Relaxed surfaces of MgHfO3 (R-3)

Miller indices refer to the conventional cell with roughly a = 5.3 Å, c = 14.1 Å. A slab's termination, or an adsorbate's site, needn't be the most stable one. Unless it was free, the lattice is the bulk crystal's, which may come from another functional.

A (11-20) slab with NH3 added as an adsorbate (H3Hf12Mg12NO36), relaxed in r2SCAN with the first 18 atoms held:
64
Lattice="-5.0083 7.6993 0 -6.2215 -7.6993 0 0 0 23.9701" pbc="T T F"
O -8.571 -1.894 6.981
O -2.956 -1.891 6.983
O -9.679 0.801 7.265
O -4.066 0.803 7.265
O -7.225 -5.025 7.483
O -6.618 2.677 7.485
Mg -7.72 0.873 7.816
Mg -2.108 0.87 7.817
Hf -7.33 -2.966 7.889
Mg -10.118 -1.118 7.94
Mg -4.506 -1.118 7.94
Hf -6.723 4.736 7.891
O -5.256 -3.204 8.065
O -4.648 4.496 8.069
Hf -5.292 -5.276 8.176
Hf -4.686 2.424 8.178
O -6.6 -0.784 8.605
O -0.985 -0.785 8.607
O -8.556 1.983 9.298
O -2.942 2.007 9.338
O -7.868 -3.073 9.817
O -7.318 4.621 9.791
O -6.101 -5.798 9.938
O -9.302 -0.764 9.91
O -3.744 -0.714 9.979
O -5.504 1.939 9.954
Hf -7.236 -1.103 10.517
Hf -1.696 -1.083 10.521
Mg -7.207 2.698 10.556
Mg -7.749 -4.968 10.712
Hf -9.555 1.003 10.856
Hf -3.948 1.092 10.946
Mg -3.423 5.055 10.932
Mg -3.998 -2.706 10.984
O -7.507 0.696 11.484
O -1.939 0.723 11.501
O -5.144 5.807 11.524
O -5.709 -1.966 11.551
O -3.902 -4.658 11.685
O -3.378 3.144 11.673
O -2.645 -1.996 12.197
O -8.29 -1.911 12.19
O -10.338 0.745 12.726
O -6.72 -4.625 12.896
O -4.673 0.953 12.875
Hf -6.557 -2.537 13.254
Mg -1.089 1.153 13.316
Hf -5.989 5.386 13.324
Mg -6.663 1.099 13.442
Hf -4.626 -5.003 13.481
O -6.024 3.273 13.497
Hf -3.967 3.064 13.554
Mg -8.949 -0.61 13.701
O -4.019 5.05 14.008
O -4.905 -3.191 14.24
O -6.967 -0.868 14.224
O -1.459 -0.637 14.231
Mg -3.35 0 14.21
O -8.414 1.448 14.319
O -2.7 1.871 14.43
H -4.412 -1.849 15.626
H -5.504 -0.682 15.587
N -4.503 -0.836 15.757
H -4.279 -0.602 16.717
